Relaxed point defects in Ba2CdSe3 (Pnma)

Each is one defect in a periodic cell, named by the atoms that it adds and removes. Nearby atoms may have rearranged, and its site needn't be the most stable one. Unless it was free, the lattice is the bulk crystal's, which may come from another functional.

One Cd vacancy (Ba24Cd11Se36, charge -2), relaxed in r2SCAN+rVV10:
71
Lattice="-9.2421 -4.4999 0 -9.2421 8.9998 0 0 -4.4999 -17.9104" pbc="T T T"
Ba -11.468 -3.355 -17.157
Ba -2.172 -3.381 -17.162
Ba -11.657 1.135 -17.117
Se -8.215 -7.875 -16.601
Se -8.155 -3.35 -16.623
Se -8.192 1.083 -16.625
Se -4.491 -5.561 -16.205
Se -13.745 -1.19 -16.204
Se -4.463 -1.12 -16.215
Cd -5.722 -3.37 -15.56
Cd -5.759 1.119 -15.567
Ba -8.409 -5.713 -14.115
Ba -8.531 -1.125 -14.089
Ba -8.412 3.461 -14.126
Se -10.944 -3.393 -13.913
Se -1.722 -3.372 -13.883
Se -10.922 1.15 -13.915
Se -6.352 -3.336 -12.956
Se -6.352 1.093 -12.956
Ba -13.216 -1.07 -12.918
Se -15.617 1.124 -12.865
Ba -13.216 3.32 -12.914
Ba -3.889 -1.128 -12.817
Cd -10.393 -3.368 -11.353
Cd -1.144 -3.391 -11.333
Cd -10.392 1.135 -11.345
Se -9.134 -5.616 -10.624
Se -9.102 -1.124 -10.65
Se -9.113 3.366 -10.616
Se -12.792 -3.374 -10.253
Se -3.551 -3.39 -10.239
Se -12.771 1.109 -10.233
Ba -6.838 -3.38 -9.713
Ba -16.08 1.14 -9.718
Ba -6.832 1.144 -9.716
Ba -11.64 -1.139 -8.25
Ba -2.407 -1.131 -8.247
Ba -11.648 3.362 -8.246
Se -5.709 -1.117 -7.681
Se -14.944 3.391 -7.66
Se -5.699 3.377 -7.668
Se -9.376 -3.377 -7.224
Se -9.375 1.117 -7.228
Se -9.399 5.631 -7.215
Cd -8.099 3.382 -6.589
Cd -8.089 -1.13 -6.55
Cd -17.333 3.37 -6.549
Ba -5.329 -3.375 -5.122
Ba -14.571 1.125 -5.126
Ba -5.328 1.126 -5.125
Se -12.113 -1.129 -4.982
Se -2.882 -1.124 -4.972
Se -12.12 3.366 -4.967
Se -7.489 -1.131 -3.973
Se -16.737 3.369 -3.968
Se -7.51 3.375 -4.006
Ba -9.936 -3.381 -3.802
Ba -9.94 1.124 -3.815
Ba -9.953 5.629 -3.801
Cd -12.709 -1.125 -2.379
Cd -3.474 -1.109 -2.367
Cd -12.716 3.357 -2.371
Se -14.029 1.115 -1.772
Se -4.788 1.136 -1.781
Se -14.014 5.62 -1.782
Se -10.313 -1.097 -1.325
Se -10.334 3.407 -1.279
Se -10.333 7.833 -1.293
Ba -7.028 3.371 -0.724
Ba -6.975 -1.193 -0.578
Ba -16.236 3.422 -0.571

One Cd vacancy (Ba24Cd11Se36, charge -1, atomic moments summing to 0.6 μB), relaxed in r2SCAN+rVV10:
71
Lattice="-9.2421 -4.4999 0 -9.2421 8.9998 0 0 -4.4999 -17.9104" pbc="T T T"
Ba -11.478 -3.351 -17.168
Ba -2.224 -3.387 -17.133
Ba -11.655 1.127 -17.131
Se -8.166 -3.357 -16.622
Se -8.198 1.093 -16.625
Se -8.07 -7.874 -16.48
Se -4.513 -5.57 -16.198
Se -13.757 -1.183 -16.198
Se -4.477 -1.118 -16.205
Cd -5.74 -3.368 -15.552
Cd -5.77 1.123 -15.56
Ba -8.481 -5.614 -14.069
Ba -8.533 -1.123 -14.089
Ba -8.484 3.361 -14.08
Se -10.962 -3.381 -13.914
Se -1.715 -3.367 -13.898
Se -10.953 1.131 -13.922
Se -15.627 1.126 -13.049
Se -6.359 -3.336 -12.948
Ba -13.197 -1.108 -12.935
Se -6.357 1.093 -12.947
Ba -13.194 3.356 -12.929
Ba -3.904 -1.127 -12.812
Cd -10.402 -3.362 -11.346
Cd -1.158 -3.385 -11.334
Cd -10.418 1.124 -11.349
Se -9.122 -5.618 -10.651
Se -9.118 -1.116 -10.652
Se -9.123 3.361 -10.644
Se -12.798 -3.378 -10.258
Se -12.84 1.112 -10.302
Se -3.558 -3.388 -10.25
Ba -6.842 -3.367 -9.692
Ba -16.105 1.132 -9.728
Ba -6.836 1.134 -9.697
Ba -11.653 -1.133 -8.256
Ba -11.663 3.358 -8.256
Ba -2.409 -1.131 -8.24
Se -5.702 -1.115 -7.665
Se -14.951 3.372 -7.673
Se -5.704 3.39 -7.671
Se -9.376 -3.375 -7.231
Se -9.385 1.121 -7.239
Se -9.396 5.625 -7.233
Cd -8.093 -1.124 -6.552
Cd -17.337 3.367 -6.552
Cd -8.103 3.377 -6.581
Ba -5.323 -3.374 -5.121
Ba -14.563 1.123 -5.122
Ba -5.321 1.125 -5.116
Se -12.105 -1.133 -4.968
Se -2.869 -1.124 -4.952
Se -12.113 3.37 -4.975
Se -7.488 -1.124 -3.973
Se -16.731 3.365 -3.97
Se -7.504 3.372 -4
Ba -9.922 -3.38 -3.813
Ba -9.936 1.124 -3.816
Ba -9.942 5.627 -3.8
Cd -12.678 -1.136 -2.37
Cd -3.44 -1.101 -2.355
Cd -12.702 3.362 -2.385
Se -13.995 1.107 -1.764
Se -4.759 1.139 -1.752
Se -13.993 5.631 -1.774
Se -10.279 -1.143 -1.28
Se -10.327 3.408 -1.277
Se -10.294 7.877 -1.246
Ba -7.025 3.373 -0.72
Ba -6.94 -1.146 -0.617
Ba -16.185 3.379 -0.609

One Cd vacancy (Ba24Cd11Se36, charge +2), relaxed in r2SCAN+rVV10:
71
Lattice="-9.2421 -4.4999 0 -9.2421 8.9998 0 0 -4.4999 -17.9104" pbc="T T T"
Ba -2.479 -3.358 -17.278
Ba -11.473 -3.387 -17.244
Ba -11.539 1.143 -17.16
Se -8.252 -3.38 -16.679
Se -8.255 1.147 -16.665
Se -4.716 -5.429 -16.235
Se -13.87 -1.348 -16.232
Se -4.545 -1.097 -16.232
Se -14.777 1.038 -15.949
Cd -5.909 -3.21 -15.532
Cd -5.918 0.991 -15.511
Ba -8.538 -5.486 -14.11
Se -1.559 -3.369 -14.136
Ba -8.626 -1.12 -14.057
Ba -8.566 3.228 -14.072
Se -11.013 -3.383 -13.95
Se -11.05 1.116 -13.949
Se -15.503 1.111 -13.648
Se -6.389 -3.334 -12.95
Se -6.39 1.092 -12.929
Ba -13.132 3.447 -12.925
Ba -13.154 -1.192 -12.843
Ba -3.912 -1.13 -12.841
Cd -1.139 -3.369 -11.465
Cd -10.474 1.133 -11.35
Cd -10.413 -3.391 -11.347
Se -9.043 -5.654 -10.807
Se -9.097 3.385 -10.774
Se -9.18 -1.111 -10.689
Se -3.515 -3.384 -10.367
Se -12.935 1.151 -10.385
Se -12.806 -3.416 -10.28
Ba -6.853 -3.352 -9.697
Ba -6.869 1.113 -9.679
Ba -16.144 1.131 -9.589
Ba -11.701 -1.122 -8.28
Ba -11.688 3.372 -8.281
Ba -2.427 -1.155 -8.247
Se -5.707 -1.132 -7.676
Se -14.96 3.401 -7.678
Se -5.723 3.373 -7.679
Se -9.416 -3.383 -7.293
Se -9.423 1.13 -7.288
Se -9.4 5.622 -7.256
Cd -8.128 -1.128 -6.622
Cd -17.361 3.388 -6.587
Cd -8.125 3.359 -6.583
Ba -5.337 1.12 -5.155
Ba -5.354 -3.368 -5.13
Ba -14.583 1.121 -5.136
Se -12.118 -1.132 -4.983
Se -12.146 3.395 -4.983
Se -2.89 -1.155 -4.936
Se -7.535 -1.118 -4.032
Se -16.756 3.372 -4.001
Se -7.516 3.358 -4.015
Ba -9.947 -3.381 -3.886
Ba -9.965 1.138 -3.881
Ba -9.937 5.615 -3.856
Cd -12.684 -1.136 -2.422
Cd -3.434 -1.122 -2.37
Cd -12.725 3.386 -2.416
Se -13.984 1.105 -1.754
Se -4.79 1.134 -1.789
Se -14.017 5.639 -1.614
Se -10.361 3.412 -1.284
Se -10.286 -1.212 -1.24
Se -10.291 7.945 -1.193
Ba -6.999 -1.044 -0.836
Ba -16.222 3.287 -0.809
Ba -7.07 3.38 -0.777

One Cd vacancy (Ba24Cd11Se36, charge +4), relaxed in r2SCAN+rVV10:
71
Lattice="-9.2421 -4.4999 0 -9.2421 8.9998 0 0 -4.4999 -17.9104" pbc="T T T"
Ba -11.451 -3.395 -17.202
Ba -2.434 -3.357 -17.233
Ba -11.475 1.148 -17.155
Se -8.197 -3.396 -16.621
Se -8.191 1.168 -16.605
Se -4.731 -5.472 -16.212
Se -13.875 -1.294 -16.204
Se -4.545 -1.097 -16.197
Se -14.774 1.06 -15.891
Cd -5.875 -3.213 -15.438
Cd -5.873 1.001 -15.415
Ba -8.524 -5.503 -14.051
Se -1.548 -3.382 -14.074
Ba -8.602 -1.127 -14.007
Ba -8.549 3.235 -14.01
Se -10.976 -3.378 -13.9
Se -11.015 1.108 -13.91
Se -15.465 1.107 -13.602
Se -6.361 -3.338 -12.88
Se -6.362 1.079 -12.86
Ba -13.118 3.442 -12.862
Ba -13.14 -1.19 -12.786
Ba -3.878 -1.141 -12.783
Cd -1.12 -3.372 -11.413
Cd -10.383 -3.391 -11.29
Cd -10.457 1.123 -11.303
Se -9.037 -5.652 -10.739
Se -9.097 3.375 -10.712
Se -9.156 -1.113 -10.644
Se -12.923 1.146 -10.358
Se -12.789 -3.41 -10.255
Se -3.504 -3.392 -10.325
Ba -6.83 -3.352 -9.637
Ba -6.857 1.112 -9.617
Ba -16.143 1.128 -9.538
Ba -2.402 -1.155 -8.207
Ba -11.674 -1.114 -8.236
Ba -11.658 3.37 -8.24
Se -5.67 -1.125 -7.628
Se -14.917 3.39 -7.608
Se -5.693 3.382 -7.619
Se -9.391 -3.375 -7.268
Se -9.4 1.129 -7.253
Se -9.372 5.62 -7.211
Cd -8.1 -1.126 -6.598
Cd -17.343 3.399 -6.563
Cd -8.104 3.351 -6.549
Ba -5.328 -3.352 -5.086
Ba -14.558 1.122 -5.084
Ba -5.31 1.121 -5.111
Se -12.111 -1.125 -4.946
Se -2.871 -1.146 -4.901
Se -12.132 3.398 -4.917
Se -7.52 -1.114 -4.014
Se -16.746 3.38 -3.984
Se -7.508 3.366 -3.98
Ba -9.938 -3.372 -3.86
Ba -9.955 1.128 -3.852
Ba -9.934 5.629 -3.828
Cd -12.666 -1.129 -2.386
Cd -12.713 3.395 -2.356
Cd -3.418 -1.12 -2.34
Se -13.973 1.118 -1.688
Se -4.772 1.136 -1.73
Se -13.998 5.642 -1.568
Se -10.278 -1.193 -1.211
Se -10.324 3.4 -1.247
Se -10.274 7.948 -1.171
Ba -7.002 -1.056 -0.833
Ba -16.229 3.316 -0.796
Ba -7.041 3.386 -0.723

One Cd vacancy (Ba24Cd11Se36, charge +1, atomic moments summing to 0.6 μB), loosely relaxed in r2SCAN+rVV10:
71
Lattice="-9.2421 -4.4999 0 -9.2421 8.9998 0 0 -4.4999 -17.9104" pbc="T T T"
Ba -2.503 -3.391 -17.263
Ba -11.441 -3.409 -17.244
Ba -11.62 1.145 -17.174
Se -8.241 -3.393 -16.679
Se -8.275 1.18 -16.685
Se -13.84 -1.384 -16.255
Se -4.742 -5.479 -16.199
Se -4.558 -1.095 -16.245
Se -14.764 0.921 -15.967
Cd -5.893 -3.234 -15.528
Cd -5.948 0.988 -15.522
Se -1.609 -3.367 -14.116
Ba -8.637 -1.112 -14.082
Ba -8.506 -5.534 -14.042
Ba -8.515 3.309 -14.04
Se -11.027 -3.357 -13.949
Se -11.03 1.136 -13.949
Se -15.7 1.143 -13.055
Se -6.407 -3.294 -12.946
Ba -13.245 -1.107 -12.863
Se -6.403 1.076 -12.939
Ba -13.221 3.375 -12.909
Ba -3.913 -1.123 -12.842
Cd -1.152 -3.382 -11.47
Cd -10.442 -3.348 -11.36
Cd -10.454 1.121 -11.359
Se -9.141 -5.619 -10.737
Se -9.152 -1.113 -10.688
Se -9.134 3.372 -10.727
Se -3.535 -3.39 -10.366
Se -12.83 -3.379 -10.285
Se -12.856 1.127 -10.31
Ba -6.863 -3.357 -9.709
Ba -16.117 1.138 -9.711
Ba -6.871 1.127 -9.691
Ba -11.673 -1.125 -8.279
Ba -2.417 -1.143 -8.29
Ba -11.667 3.374 -8.299
Se -5.701 -1.126 -7.7
Se -14.953 3.39 -7.709
Se -5.716 3.392 -7.703
Se -9.394 -3.378 -7.28
Se -9.399 1.13 -7.27
Se -9.399 5.63 -7.274
Cd -8.108 -1.126 -6.62
Cd -17.344 3.374 -6.61
Cd -8.111 3.383 -6.611
Ba -5.325 -3.371 -5.175
Ba -14.566 1.119 -5.175
Ba -5.328 1.131 -5.187
Se -12.105 -1.133 -4.984
Se -2.869 -1.126 -4.987
Se -12.117 3.373 -5.017
Se -7.505 -1.119 -4.029
Se -16.738 3.364 -4.015
Se -7.511 3.373 -4.027
Ba -9.925 -3.383 -3.885
Ba -9.946 1.129 -3.879
Ba -9.948 5.626 -3.868
Cd -12.704 3.368 -2.453
Cd -12.665 -1.139 -2.417
Cd -3.414 -1.106 -2.42
Se -13.982 1.105 -1.775
Se -4.799 1.13 -1.808
Se -13.993 5.64 -1.787
Se -10.358 3.409 -1.293
Se -10.273 -1.235 -1.243
Se -10.295 7.939 -1.213
Ba -6.952 -1.102 -0.784
Ba -16.176 3.341 -0.781
Ba -7.085 3.389 -0.768

One Cd vacancy (Ba24Cd11Se36, charge +3, atomic moments summing to 0.6 μB), loosely relaxed in r2SCAN+rVV10:
71
Lattice="-9.2421 -4.4999 0 -9.2421 8.9998 0 0 -4.4999 -17.9104" pbc="T T T"
Ba -2.46 -3.353 -17.281
Ba -11.462 -3.397 -17.246
Ba -11.492 1.144 -17.188
Se -8.226 -3.395 -16.672
Se -8.222 1.159 -16.656
Se -4.728 -5.464 -16.256
Se -13.874 -1.311 -16.25
Se -4.557 -1.097 -16.239
Se -14.779 1.055 -15.975
Cd -5.897 -3.217 -15.504
Cd -5.897 1.002 -15.479
Ba -8.55 -5.496 -14.092
Se -1.572 -3.38 -14.122
Ba -8.621 -1.126 -14.051
Ba -8.572 3.23 -14.056
Se -11.044 1.107 -13.952
Se -11.005 -3.375 -13.947
Se -15.482 1.108 -13.678
Se -6.385 -3.338 -12.938
Se -6.386 1.084 -12.916
Ba -13.138 3.444 -12.909
Ba -13.162 -1.191 -12.831
Ba -3.904 -1.136 -12.828
Cd -1.141 -3.371 -11.456
Cd -10.409 -3.391 -11.338
Cd -10.479 1.125 -11.345
Se -9.051 -5.652 -10.789
Se -9.111 3.378 -10.763
Se -9.176 -1.112 -10.692
Se -3.522 -3.387 -10.365
Se -12.944 1.149 -10.395
Se -12.809 -3.411 -10.29
Ba -6.852 -3.351 -9.685
Ba -6.872 1.111 -9.665
Ba -16.158 1.127 -9.574
Ba -11.7 -1.116 -8.282
Ba -11.687 3.369 -8.281
Ba -2.429 -1.153 -8.248
Se -5.7 -1.132 -7.675
Se -14.952 3.397 -7.662
Se -5.721 3.376 -7.669
Se -9.418 -3.379 -7.304
Se -9.425 1.13 -7.293
Se -9.4 5.621 -7.254
Cd -8.125 -5.605 -6.599
Cd -8.127 -1.127 -6.637
Cd -8.127 3.354 -6.586
Ba -5.334 1.117 -5.16
Ba -5.352 -3.356 -5.129
Ba -14.58 1.119 -5.134
Se -12.127 -1.131 -4.988
Se -12.154 3.398 -4.966
Se -2.893 -1.153 -4.939
Se -7.54 -1.118 -4.049
Se -16.762 3.374 -4.018
Se -7.522 3.362 -4.015
Ba -9.955 -3.378 -3.898
Ba -9.974 1.132 -3.895
Ba -9.949 5.621 -3.868
Cd -12.684 -1.131 -2.428
Cd -3.438 -1.127 -2.377
Cd -12.729 3.393 -2.403
Se -4.79 1.134 -1.778
Se -13.988 1.112 -1.736
Se -14.02 5.638 -1.592
Se -10.294 -1.2 -1.253
Se -10.349 3.401 -1.289
Se -10.295 7.948 -1.207
Ba -7.017 -1.053 -0.873
Ba -16.24 3.3 -0.84
Ba -7.067 3.383 -0.774
